Relaxed structures from a DFT study of Cu at the Σ7 (0001) twist grain boundary in hcp Ru

They can include metastable forms and reference structures, such as a clean host or a free molecule. Learned potentials proposed many of the starting structures, and made any amorphous part.

A periodic cell (CuRu251), relaxed in r2SCAN with the first 42 atoms held:
252
Lattice="12.3917 0 0 -6.1959 10.7316 0 0 0 25.8435" pbc="T T T"
Ru 8.261 0 1.094
Ru 2.065 3.577 1.094
Ru -4.131 7.154 1.094
Ru 5.596 0.525 1.155
Ru 2.943 1.006 1.155
Ru 0.365 1.547 1.186
Ru 10.049 2.046 1.155
Ru 7.354 2.487 1.186
Ru 4.674 3.119 1.186
Ru -0.6 4.102 1.155
Ru 9.139 4.584 1.155
Ru 6.561 5.124 1.186
Ru 3.853 5.623 1.155
Ru 1.158 6.065 1.186
Ru -1.523 6.697 1.186
Ru 5.596 7.679 1.155
Ru 2.943 8.161 1.155
Ru 0.365 8.702 1.186
Ru -2.343 9.2 1.155
Ru -5.039 9.642 1.186
Ru 4.674 10.274 1.186
Ru 4.131 0 24.749
Ru 6.796 0.525 24.688
Ru 9.449 1.006 24.688
Ru -0.365 1.547 24.658
Ru 2.343 2.046 24.688
Ru 5.038 2.487 24.658
Ru 7.718 3.119 24.658
Ru -2.065 3.577 24.749
Ru 0.6 4.102 24.688
Ru 3.253 4.584 24.688
Ru 5.831 5.124 24.658
Ru 8.539 5.623 24.688
Ru -1.158 6.065 24.658
Ru 1.522 6.697 24.658
Ru 4.131 7.154 24.749
Ru 6.796 7.679 24.688
Ru -2.943 8.161 24.688
Ru -0.365 8.702 24.658
Ru 2.343 9.2 24.688
Ru 5.038 9.642 24.658
Ru -4.674 10.274 24.658
Ru 4.132 0 3.299
Ru 1.487 0.495 3.255
Ru 11.221 1.04 3.255
Ru 8.565 1.528 3.257
Ru 5.882 2.044 3.256
Ru 3.237 2.553 3.257
Ru 0.592 3.076 3.253
Ru -2.065 3.578 3.298
Ru 7.685 4.073 3.257
Ru 5.027 4.616 3.256
Ru 2.37 5.106 3.253
Ru -0.313 5.621 3.264
Ru -2.958 6.128 3.254
Ru 6.789 6.653 3.257
Ru 4.133 7.155 3.299
Ru 1.487 7.649 3.252
Ru -1.169 8.194 3.252
Ru -3.827 8.682 3.257
Ru 5.883 9.198 3.255
Ru 3.237 9.706 3.256
Ru 0.592 10.229 3.258
Ru 8.265 0 5.366
Ru 5.608 0.508 5.382
Ru 2.957 1.023 5.382
Ru 0.307 1.533 5.391
Ru 10.033 2.046 5.381
Ru 7.378 2.55 5.394
Ru 4.721 3.074 5.393
Ru 2.07 3.578 5.373
Ru -0.588 4.087 5.38
Ru 9.153 4.599 5.394
Ru 6.503 5.111 5.394
Ru 3.84 5.623 5.38
Ru 1.181 6.125 5.392
Ru -1.475 6.652 5.393
Ru -4.127 7.154 5.365
Ru 5.61 7.665 5.38
Ru 2.957 8.178 5.381
Ru 0.305 8.688 5.402
Ru -2.358 9.201 5.382
Ru -5.015 9.704 5.393
Ru 4.721 10.226 5.391
Ru 1.485 0.508 7.531
Ru 11.22 1.027 7.53
Ru 8.563 1.531 7.542
Ru 5.899 2.045 7.529
Ru 3.248 2.559 7.544
Ru 0.593 3.067 7.535
Ru 7.683 4.084 7.537
Ru 5.023 4.607 7.532
Ru 2.371 5.111 7.535
Ru -0.302 5.623 7.539
Ru -2.948 6.136 7.54
Ru 6.792 6.646 7.544
Ru 1.484 7.662 7.522
Ru -1.176 8.183 7.532
Ru -3.83 8.685 7.547
Ru 5.899 9.2 7.532
Ru 3.248 9.71 7.542
Ru 0.594 10.221 7.546
Ru -2.062 3.575 7.555
Ru 4.137 7.158 7.56
Ru -2.06 10.73 7.561
Ru 8.267 0.002 9.625
Ru 2.066 3.582 9.623
Ru -0.579 4.088 9.643
Ru 1.174 6.115 9.633
Ru -4.124 7.155 9.625
Ru 5.612 0.503 9.664
Ru 2.97 1.029 9.664
Ru 0.322 1.539 9.662
Ru 10.036 2.051 9.664
Ru 7.375 2.539 9.666
Ru 4.718 3.085 9.666
Ru 9.171 4.607 9.677
Ru 6.516 5.109 9.67
Ru 3.836 5.632 9.661
Ru -1.471 6.653 9.667
Ru 5.616 7.655 9.669
Ru 2.966 8.181 9.663
Ru 0.32 8.681 9.674
Ru -2.364 9.202 9.672
Ru -5.019 9.698 9.672
Ru 4.714 10.234 9.67
Ru 1.522 0.49 11.728
Ru 11.254 1.092 11.733
Ru 5.841 2.034 11.735
Ru 7.729 4.028 11.741
Ru 5.022 4.674 11.734
Cu -0.341 5.618 11.735
Ru 1.527 7.606 11.735
Ru 5.839 9.185 11.74
Ru 8.573 1.551 11.762
Ru 3.265 2.589 11.766
Ru 0.62 3.037 11.78
Ru 10.303 3.547 11.84
Ru 2.345 5.113 11.763
Ru -2.952 6.149 11.783
Ru 6.827 6.623 11.772
Ru 4.132 7.167 11.834
Ru -1.155 8.263 11.756
Ru -3.853 8.687 11.771
Ru 3.249 9.703 11.765
Ru 0.597 10.208 11.767
Ru -2.043 10.71 11.827
Ru 8.256 0.001 14.01
Ru 2.064 3.575 14.005
Ru 8.257 7.154 14.023
Ru 10.862 0.457 14.104
Ru 1.152 1.08 14.116
Ru 3.842 1.529 14.074
Ru 6.549 2.029 14.111
Ru 9.129 2.572 14.085
Ru -0.611 3.051 14.062
Ru 4.668 4.032 14.107
Ru 7.339 4.668 14.106
Ru -2.353 5.114 14.08
Ru 0.345 5.608 14.107
Ru 2.933 6.147 14.069
Ru 5.589 6.629 14.076
Ru -1.537 7.597 14.1
Ru 1.153 8.239 14.103
Ru 3.847 8.687 14.08
Ru 6.555 9.185 14.114
Ru -3.265 9.729 14.08
Ru -0.604 10.205 14.076
Ru 4.125 -0.001 16.219
Ru 6.783 0.5 16.178
Ru 9.426 1.025 16.178
Ru -0.321 1.537 16.173
Ru 2.362 2.051 16.177
Ru 5.018 2.536 16.175
Ru 7.673 3.082 16.178
Ru 10.321 3.576 16.221
Ru 0.584 4.078 16.167
Ru 3.232 4.603 16.174
Ru 5.874 5.111 16.177
Ru 8.558 5.626 16.18
Ru -1.18 6.112 16.173
Ru 1.474 6.656 16.16
Ru 4.124 7.153 16.218
Ru 6.78 7.654 16.18
Ru -2.964 8.18 16.178
Ru -0.322 8.688 16.176
Ru 2.362 9.203 16.173
Ru 5.019 9.694 16.178
Ru -4.716 10.236 16.182
Ru 10.908 0.505 18.313
Ru 1.171 1.027 18.314
Ru 3.828 1.53 18.303
Ru 6.491 2.043 18.314
Ru 9.143 2.553 18.302
Ru -0.594 3.068 18.301
Ru 2.058 3.578 18.281
Ru 4.711 4.082 18.313
Ru 7.366 4.604 18.315
Ru -2.366 5.108 18.304
Ru 0.296 5.619 18.313
Ru 2.944 6.131 18.298
Ru 5.598 6.644 18.303
Ru 8.255 7.154 18.286
Ru -1.484 7.657 18.311
Ru 1.172 8.178 18.308
Ru 3.828 8.685 18.301
Ru 6.491 9.197 18.315
Ru -3.248 9.708 18.304
Ru -0.596 10.221 18.302
Ru 2.06 10.729 18.284
Ru -1.18 6.127 20.45
Ru 1.475 6.649 20.448
Ru 4.127 0 20.479
Ru 6.784 0.509 20.462
Ru 9.435 1.022 20.462
Ru -0.305 1.533 20.451
Ru 2.358 2.046 20.461
Ru 5.015 2.549 20.45
Ru 7.671 3.071 20.451
Ru 10.323 3.577 20.479
Ru 0.588 4.086 20.462
Ru 3.239 4.6 20.462
Ru 5.891 5.11 20.451
Ru 8.554 5.623 20.463
Ru 4.126 7.154 20.478
Ru 6.784 7.663 20.462
Ru -2.956 8.176 20.463
Ru -0.305 8.687 20.452
Ru 2.358 9.199 20.461
Ru 5.015 9.704 20.452
Ru -4.72 10.226 20.452
Ru 8.259 -0.001 22.546
Ru 2.063 3.577 22.544
Ru 8.258 7.154 22.546
Ru 10.904 0.494 22.588
Ru 1.169 1.039 22.589
Ru 3.825 1.526 22.587
Ru 6.508 2.042 22.588
Ru 9.153 2.55 22.587
Ru -0.594 3.075 22.587
Ru 4.708 4.071 22.589
Ru 7.364 4.615 22.589
Ru -2.37 5.104 22.588
Ru 0.313 5.62 22.59
Ru 2.957 6.128 22.587
Ru 5.602 6.652 22.587
Ru -1.487 7.648 22.588
Ru 1.169 8.192 22.589
Ru 3.825 8.681 22.587
Ru 6.508 9.197 22.589
Ru -3.239 9.705 22.587
Ru -0.594 10.23 22.587

A periodic cell (CuRu251), relaxed in r2SCAN with the first 42 atoms held:
252
Lattice="12.3917 0 0 -6.1959 10.7316 0 0 0 25.8435" pbc="T T T"
Ru 8.261 0 1.094
Ru 2.065 3.577 1.094
Ru -4.131 7.154 1.094
Ru 5.596 0.525 1.155
Ru 2.943 1.006 1.155
Ru 0.365 1.547 1.186
Ru 10.049 2.046 1.155
Ru 7.354 2.487 1.186
Ru 4.674 3.119 1.186
Ru -0.6 4.102 1.155
Ru 9.139 4.584 1.155
Ru 6.561 5.124 1.186
Ru 3.853 5.623 1.155
Ru 1.158 6.065 1.186
Ru -1.523 6.697 1.186
Ru 5.596 7.679 1.155
Ru 2.943 8.161 1.155
Ru 0.365 8.702 1.186
Ru -2.343 9.2 1.155
Ru -5.039 9.642 1.186
Ru 4.674 10.274 1.186
Ru 4.131 0 24.749
Ru 6.796 0.525 24.688
Ru 9.449 1.006 24.688
Ru -0.365 1.547 24.658
Ru 2.343 2.046 24.688
Ru 5.038 2.487 24.658
Ru 7.718 3.119 24.658
Ru -2.065 3.577 24.749
Ru 0.6 4.102 24.688
Ru 3.253 4.584 24.688
Ru 5.831 5.124 24.658
Ru 8.539 5.623 24.688
Ru -1.158 6.065 24.658
Ru 1.522 6.697 24.658
Ru 4.131 7.154 24.749
Ru 6.796 7.679 24.688
Ru -2.943 8.161 24.688
Ru -0.365 8.702 24.658
Ru 2.343 9.2 24.688
Ru 5.038 9.642 24.658
Ru -4.674 10.274 24.658
Ru 4.127 0 3.301
Ru 1.485 0.494 3.253
Ru 11.219 1.039 3.252
Ru 8.564 1.527 3.259
Ru 5.88 2.043 3.256
Ru 3.235 2.55 3.254
Ru 0.59 3.075 3.265
Ru 10.326 3.576 3.298
Ru 7.681 4.07 3.255
Ru 5.023 4.616 3.256
Ru 2.366 5.103 3.255
Ru -0.316 5.62 3.254
Ru -2.961 6.128 3.256
Ru 6.785 6.652 3.257
Ru 4.128 7.153 3.3
Ru 1.484 7.647 3.257
Ru -1.172 8.194 3.256
Ru -3.83 8.681 3.257
Ru 5.879 9.197 3.255
Ru 3.235 9.705 3.257
Ru 0.589 10.23 3.258
Ru 5.603 0.507 5.383
Ru 2.951 1.02 5.392
Ru 0.301 1.531 5.389
Ru 10.029 2.044 5.392
Ru 7.372 2.547 5.393
Ru 4.716 3.069 5.393
Ru 2.065 3.576 5.366
Ru -0.592 4.085 5.381
Ru 9.148 4.597 5.381
Ru 6.496 5.108 5.392
Ru 3.831 5.621 5.381
Ru 1.175 6.123 5.401
Ru -1.479 6.648 5.392
Ru 8.259 7.152 5.364
Ru 5.603 7.66 5.381
Ru 2.951 8.174 5.383
Ru 0.3 8.685 5.395
Ru -2.364 9.198 5.382
Ru -5.02 9.701 5.392
Ru 4.715 10.223 5.393
Ru 2.064 10.729 5.366
Ru 1.472 0.502 7.53
Ru 11.212 1.023 7.524
Ru 8.555 1.529 7.546
Ru 5.889 2.04 7.532
Ru 3.241 2.555 7.539
Ru 0.586 3.064 7.545
Ru 7.671 4.079 7.53
Ru 5.015 4.602 7.532
Ru 2.361 5.102 7.543
Ru -0.307 5.617 7.535
Ru -2.957 6.13 7.543
Ru 6.783 6.642 7.541
Ru 1.474 7.653 7.537
Ru -1.18 8.178 7.532
Ru -3.837 8.684 7.543
Ru 5.89 9.194 7.532
Ru 3.24 9.707 7.544
Ru 0.587 10.219 7.542
Ru 10.323 3.578 7.556
Ru 4.124 7.152 7.559
Ru -2.07 10.729 7.563
Ru 0.314 1.54 9.649
Ru 2.049 3.564 9.622
Ru 8.255 7.155 9.622
Ru 2.062 10.727 9.624
Ru 5.602 0.495 9.668
Ru 2.95 1.024 9.675
Ru 10.025 2.048 9.67
Ru 7.361 2.532 9.671
Ru 4.707 3.078 9.669
Ru -0.588 4.065 9.655
Ru 9.151 4.601 9.662
Ru 6.512 5.104 9.668
Ru 3.826 5.622 9.663
Ru 1.166 6.102 9.674
Ru -1.492 6.657 9.667
Ru 5.598 7.647 9.666
Ru 2.957 8.18 9.673
Ru 0.313 8.683 9.668
Ru -2.368 9.199 9.668
Ru -5.029 9.688 9.662
Ru 4.713 10.234 9.664
Ru 11.235 1.088 11.744
Ru 5.807 2.022 11.741
Ru 7.738 4.028 11.739
Ru 5.034 4.665 11.735
Ru -0.383 5.608 11.745
Ru 1.512 7.6 11.741
Ru -1.152 8.214 11.736
Ru 5.835 9.18 11.732
Ru 4.127 0 11.832
Ru 1.523 0.433 11.752
Ru 8.532 1.522 11.77
Ru 3.266 2.56 11.773
Cu 0.635 3.054 11.805
Ru 10.303 3.581 11.821
Ru 2.362 5.109 11.769
Ru -2.956 6.14 11.761
Ru 6.795 6.622 11.766
Ru 4.109 7.128 11.828
Ru -3.868 8.695 11.767
Ru 3.272 9.751 11.764
Ru 0.598 10.2 11.769
Ru 8.262 0 14.017
Ru 2.078 3.603 14.039
Ru -4.134 7.162 14.015
Ru 10.872 0.469 14.109
Ru 1.155 1.094 14.092
Ru 3.857 1.535 14.081
Ru 6.566 2.035 14.106
Ru 9.142 2.578 14.07
Ru -0.607 3.063 14.07
Ru 4.681 4.04 14.106
Ru 7.352 4.676 14.104
Ru -2.339 5.116 14.072
Ru 0.373 5.614 14.099
Ru 2.942 6.152 14.081
Ru 5.598 6.636 14.076
Ru -1.519 7.623 14.113
Ru 1.155 8.252 14.108
Ru 3.853 8.692 14.075
Ru 6.56 9.19 14.107
Ru -3.246 9.728 14.076
Ru -0.596 10.21 14.083
Ru 4.134 0.004 16.222
Ru 6.791 0.507 16.178
Ru 9.434 1.029 16.179
Ru -0.309 1.538 16.172
Ru 2.37 2.051 16.176
Ru 5.03 2.543 16.178
Ru 7.685 3.089 16.174
Ru -2.053 3.579 16.202
Ru 0.596 4.082 16.17
Ru 3.239 4.604 16.173
Ru 5.884 5.117 16.176
Ru 8.566 5.631 16.173
Ru -1.168 6.122 16.178
Ru 1.487 6.666 16.178
Ru 4.134 7.159 16.219
Ru 6.79 7.66 16.177
Ru -2.958 8.185 16.179
Ru -0.312 8.693 16.18
Ru 2.373 9.209 16.178
Ru 5.026 9.696 16.176
Ru -4.709 10.247 16.169
Ru 8.263 0.003 18.286
Ru 10.916 0.509 18.31
Ru 1.178 1.031 18.311
Ru 3.834 1.536 18.301
Ru 6.5 2.047 18.314
Ru 9.151 2.56 18.299
Ru -0.589 3.071 18.301
Ru 2.066 3.58 18.285
Ru 4.719 4.086 18.314
Ru 7.375 4.607 18.313
Ru -2.36 5.109 18.295
Ru 0.303 5.621 18.305
Ru 2.954 6.134 18.299
Ru 5.606 6.648 18.303
Ru -4.129 7.156 18.285
Ru -1.478 7.663 18.315
Ru 1.179 8.185 18.314
Ru 3.835 8.687 18.304
Ru 6.5 9.202 18.311
Ru -3.242 9.712 18.301
Ru -0.59 10.226 18.304
Ru 4.132 0.002 20.479
Ru 6.788 0.511 20.462
Ru 9.441 1.025 20.462
Ru -0.3 1.535 20.452
Ru 2.363 2.048 20.463
Ru 5.02 2.552 20.453
Ru 7.677 3.074 20.45
Ru -2.063 3.579 20.476
Ru 0.592 4.089 20.46
Ru 3.244 4.602 20.462
Ru 5.896 5.112 20.451
Ru 8.56 5.625 20.461
Ru -1.175 6.128 20.452
Ru 1.479 6.65 20.453
Ru 4.132 7.156 20.479
Ru 6.789 7.665 20.461
Ru -2.952 8.179 20.462
Ru -0.3 8.69 20.451
Ru 2.363 9.203 20.462
Ru 5.02 9.707 20.45
Ru -4.716 10.229 20.45
Ru 8.261 0.001 22.545
Ru 2.065 3.578 22.547
Ru -4.131 7.155 22.545
Ru 10.906 0.495 22.588
Ru 1.171 1.039 22.588
Ru 3.827 1.528 22.586
Ru 6.51 2.044 22.589
Ru 9.155 2.552 22.587
Ru -0.592 3.077 22.589
Ru 4.71 4.073 22.588
Ru 7.367 4.616 22.589
Ru -2.369 5.104 22.586
Ru 0.314 5.621 22.588
Ru 2.959 6.129 22.587
Ru 5.605 6.653 22.587
Ru -1.486 7.649 22.589
Ru 1.17 8.194 22.589
Ru 3.828 8.682 22.587
Ru 6.51 9.198 22.588
Ru -3.237 9.706 22.587
Ru -0.592 10.231 22.587

A periodic cell (CuRu251), relaxed in r2SCAN with the first 42 atoms held:
252
Lattice="12.3917 0 0 -6.1959 10.7316 0 0 0 25.8435" pbc="T T T"
Ru 8.261 0 1.094
Ru 2.065 3.577 1.094
Ru -4.131 7.154 1.094
Ru 5.596 0.525 1.155
Ru 2.943 1.006 1.155
Ru 0.365 1.547 1.186
Ru 10.049 2.046 1.155
Ru 7.354 2.487 1.186
Ru 4.674 3.119 1.186
Ru -0.6 4.102 1.155
Ru 9.139 4.584 1.155
Ru 6.561 5.124 1.186
Ru 3.853 5.623 1.155
Ru 1.158 6.065 1.186
Ru -1.523 6.697 1.186
Ru 5.596 7.679 1.155
Ru 2.943 8.161 1.155
Ru 0.365 8.702 1.186
Ru -2.343 9.2 1.155
Ru -5.039 9.642 1.186
Ru 4.674 10.274 1.186
Ru 4.131 0 24.749
Ru 6.796 0.525 24.688
Ru 9.449 1.006 24.688
Ru -0.365 1.547 24.658
Ru 2.343 2.046 24.688
Ru 5.038 2.487 24.658
Ru 7.718 3.119 24.658
Ru -2.065 3.577 24.749
Ru 0.6 4.102 24.688
Ru 3.253 4.584 24.688
Ru 5.831 5.124 24.658
Ru 8.539 5.623 24.688
Ru -1.158 6.065 24.658
Ru 1.522 6.697 24.658
Ru 4.131 7.154 24.749
Ru 6.796 7.679 24.688
Ru -2.943 8.161 24.688
Ru -0.365 8.702 24.658
Ru 2.343 9.2 24.688
Ru 5.038 9.642 24.658
Ru -4.674 10.274 24.658
Ru 4.129 0 3.298
Ru 1.483 0.495 3.265
Ru 11.221 1.04 3.254
Ru 8.563 1.527 3.257
Ru 5.881 2.045 3.254
Ru 3.234 2.552 3.256
Ru 0.592 3.077 3.256
Ru -2.066 3.578 3.298
Ru 7.681 4.072 3.255
Ru 5.025 4.616 3.265
Ru 2.367 5.104 3.256
Ru -0.315 5.623 3.265
Ru -2.96 6.129 3.257
Ru 6.786 6.653 3.257
Ru 4.13 7.155 3.298
Ru 1.484 7.649 3.254
Ru -1.172 8.195 3.256
Ru -3.829 8.682 3.257
Ru 5.88 9.198 3.255
Ru 3.235 9.707 3.256
Ru 0.591 10.23 3.256
Ru 8.261 0 5.365
Ru 5.606 0.509 5.383
Ru 2.954 1.021 5.381
Ru 0.296 1.534 5.391
Ru 10.029 2.045 5.383
Ru 7.371 2.55 5.392
Ru 4.719 3.068 5.39
Ru 2.065 3.577 5.377
Ru -0.594 4.085 5.381
Ru 9.151 4.6 5.381
Ru 6.496 5.11 5.396
Ru 3.834 5.626 5.38
Ru 1.179 6.131 5.391
Ru -1.478 6.648 5.396
Ru -4.131 7.155 5.364
Ru 5.604 7.662 5.381
Ru 2.952 8.178 5.383
Ru 0.302 8.686 5.392
Ru -2.363 9.203 5.381
Ru -5.019 9.705 5.396
Ru 4.718 10.228 5.392
Ru 1.475 0.508 7.538
Ru 11.211 1.03 7.531
Ru 8.55 1.535 7.544
Ru 5.892 2.043 7.531
Ru 3.233 2.564 7.51
Ru 0.601 3.072 7.51
Ru 7.677 4.084 7.531
Ru 5.016 4.603 7.538
Ru 2.357 5.098 7.509
Ru -0.301 5.623 7.538
Ru -2.956 6.134 7.541
Ru 6.786 6.646 7.541
Ru 1.479 7.661 7.531
Ru -1.181 8.186 7.531
Ru -3.836 8.685 7.541
Ru 5.891 9.195 7.531
Ru 3.247 9.713 7.544
Ru 0.59 10.217 7.544
Ru 4.129 0.003 7.558
Ru -2.065 3.576 7.558
Ru 4.127 7.155 7.558
Ru 8.26 0.001 9.623
Cu 2.064 3.578 9.626
Ru -4.132 7.155 9.625
Ru 5.604 0.502 9.667
Ru 2.953 1.029 9.667
Ru 0.314 1.54 9.668
Ru 10.022 2.05 9.667
Ru 7.348 2.541 9.668
Ru 4.703 3.081 9.668
Ru -0.588 4.083 9.668
Ru 9.174 4.602 9.666
Ru 6.515 5.112 9.666
Ru 3.827 5.622 9.666
Ru 1.174 6.111 9.669
Ru -1.491 6.665 9.666
Ru 5.592 7.641 9.666
Ru 2.959 8.181 9.667
Ru 0.319 8.672 9.669
Ru -2.377 9.223 9.665
Ru -5.028 9.687 9.665
Ru 4.72 10.251 9.669
Ru 1.517 0.448 11.731
Ru 11.234 1.095 11.739
Ru 5.825 2.032 11.739
Ru 7.721 4.039 11.732
Ru 5.046 4.67 11.731
Ru -0.375 5.617 11.732
Ru 1.523 7.609 11.738
Ru -1.165 8.248 11.733
Ru 5.829 9.18 11.734
Ru 4.127 0 11.827
Ru 8.526 1.532 11.764
Ru 3.227 2.575 11.786
Ru 0.614 3.071 11.786
Ru -2.067 3.58 11.828
Ru 2.35 5.087 11.786
Ru -2.942 6.153 11.768
Ru 6.796 6.626 11.768
Ru 4.131 7.154 11.828
Ru -3.861 8.687 11.769
Ru 3.256 9.736 11.764
Ru 0.604 10.199 11.764
Ru 8.262 -0.001 14.015
Ru 2.066 3.576 14.025
Ru -4.13 7.154 14.016
Ru 10.871 0.452 14.107
Ru 1.162 1.084 14.106
Ru 3.858 1.541 14.056
Ru 6.566 2.03 14.107
Ru 9.139 2.569 14.076
Ru -0.593 3.042 14.056
Ru 4.677 4.039 14.106
Ru 7.354 4.663 14.106
Ru -2.343 5.106 14.079
Ru 0.361 5.604 14.106
Ru 2.934 6.144 14.057
Ru 5.596 6.629 14.079
Ru -1.519 7.611 14.106
Ru 1.155 8.245 14.107
Ru 3.856 8.686 14.075
Ru 6.561 9.184 14.106
Ru -3.25 9.723 14.079
Ru -0.599 10.203 14.075
Ru 6.788 0.5 16.176
Ru 9.434 1.026 16.176
Ru -0.312 1.533 16.173
Ru 2.374 2.05 16.177
Ru 5.026 2.538 16.173
Ru 7.683 3.081 16.176
Ru 10.326 3.575 16.218
Ru 0.591 4.074 16.177
Ru 3.236 4.605 16.177
Ru 5.882 5.112 16.174
Ru 8.566 5.627 16.178
Ru -1.17 6.113 16.174
Ru 1.487 6.658 16.173
Ru 4.132 7.156 16.218
Ru 6.789 7.655 16.178
Ru -2.958 8.179 16.178
Ru -0.313 8.687 16.176
Ru 2.37 9.203 16.175
Ru 5.027 9.692 16.176
Ru -4.707 10.236 16.174
Ru -2.062 10.73 16.218
Ru 8.262 -0.001 18.284
Ru 10.914 0.505 18.313
Ru 1.178 1.026 18.313
Ru 3.835 1.53 18.299
Ru 6.497 2.043 18.312
Ru 9.15 2.553 18.301
Ru -0.591 3.066 18.3
Ru 2.066 3.576 18.285
Ru 4.717 4.082 18.313
Ru 7.373 4.604 18.313
Ru -2.361 5.107 18.303
Ru 0.302 5.619 18.313
Ru 2.953 6.131 18.299
Ru 5.604 6.644 18.303
Ru -4.13 7.153 18.286
Ru -1.479 7.658 18.313
Ru 1.178 8.18 18.312
Ru 3.834 8.684 18.302
Ru 6.499 9.197 18.313
Ru -3.242 9.708 18.302
Ru -0.591 10.222 18.302
Ru 4.132 0 20.479
Ru 6.788 0.509 20.461
Ru 9.44 1.022 20.462
Ru -0.301 1.532 20.451
Ru 2.363 2.045 20.462
Ru 5.02 2.549 20.451
Ru 7.675 3.071 20.451
Ru -2.065 3.576 20.479
Ru 0.592 4.085 20.462
Ru 3.243 4.6 20.462
Ru 5.895 5.11 20.45
Ru 8.558 5.623 20.462
Ru -1.176 6.126 20.45
Ru 1.479 6.648 20.451
Ru 4.131 7.154 20.479
Ru 6.788 7.663 20.462
Ru -2.952 8.177 20.462
Ru -0.301 8.687 20.451
Ru 2.362 9.2 20.461
Ru 5.02 9.704 20.451
Ru -4.716 10.226 20.45
Ru 8.261 -0.001 22.545
Ru 2.065 3.576 22.545
Ru -4.131 7.154 22.545
Ru 10.906 0.494 22.588
Ru 1.171 1.039 22.589
Ru 3.826 1.526 22.586
Ru 6.51 2.042 22.588
Ru 9.155 2.55 22.587
Ru -0.591 3.075 22.586
Ru 4.71 4.071 22.589
Ru 7.366 4.615 22.589
Ru -2.369 5.103 22.587
Ru 0.314 5.619 22.589
Ru 2.959 6.127 22.587
Ru 5.604 6.652 22.587
Ru -1.486 7.648 22.588
Ru 1.17 8.193 22.588
Ru 3.827 8.681 22.587
Ru 6.51 9.197 22.588
Ru -3.237 9.705 22.588
Ru -0.592 10.23 22.587
